Relaxed structures: CsRbBrI

The amount of Te in CsRbBrI was varied, by putting it in place of one I atom in cells of 32 and 16 atoms. In each cell the atoms and the lattice relaxed.

Te substituting for I in CsRbBrI (P4/mmm), 12.5% Te, spin-polarized, relaxed in PBEsol (VASP):
{"group": "I4/mmm", "cell": {"a": 14.693, "c": 14.455}, "sites": [["Br", "16n", 0, 0.2517, 0.2498], ["Cs", "8i", 0, 0.2499, 0], ["Cs", "8j", 0, 0.2502, 0.5], ["I", "2a", 0, 0, 0], ["I", "4c", 0, 0.5, 0], ["I", "8h", 0.2498, 0.2498, 0.5], ["Rb", "4d", 0, 0.5, 0.25], ["Rb", "4e", 0, 0, 0.2491], ["Rb", "8f", 0.25, 0.25, 0.25], ["Te", "2b", 0, 0, 0.5]]}

Te substituting for I in CsRbBrI (P4/mmm), 12.5% Te, spin-polarized, relaxed in r2SCAN (VASP):
{"group": "I4/mmm", "cell": {"a": 14.941, "c": 14.68}, "sites": [["Br", "16n", 0, 0.2512, 0.2498], ["Cs", "8i", 0, 0.2499, 0], ["Cs", "8j", 0, 0.2507, 0.5], ["I", "2a", 0, 0, 0], ["I", "4c", 0, 0.5, 0], ["I", "8h", 0.2498, 0.2498, 0.5], ["Rb", "4d", 0, 0.5, 0.25], ["Rb", "4e", 0, 0, 0.2487], ["Rb", "8f", 0.25, 0.25, 0.25], ["Te", "2b", 0, 0, 0.5]]}

Te substituting for I in CsRbBrI (P4/mmm), 25% Te, spin-polarized, relaxed in PBEsol (VASP):
16
Lattice="5.1905 5.1905 7.2387 -5.1905 5.1905 -7.2387 -5.1905 -5.1905 7.2387" pbc="T T T"
Te -5.189 5.189 -3.619
Rb -5.192 0.001 0
Br -2.595 2.595 0
Rb -0.001 5.192 0
Cs -2.596 -2.595 3.619
I -5.191 0.001 3.619
Cs -2.594 2.594 3.619
Cs 2.595 2.596 3.619
I -5.188 5.188 3.619
I -0.001 5.191 3.619
Br -2.596 -2.594 7.239
Rb 0 0 7.246
Br -2.595 2.595 7.239
Br 2.594 2.596 7.239
Cs -2.593 2.593 10.858
Rb 0 0 14.47
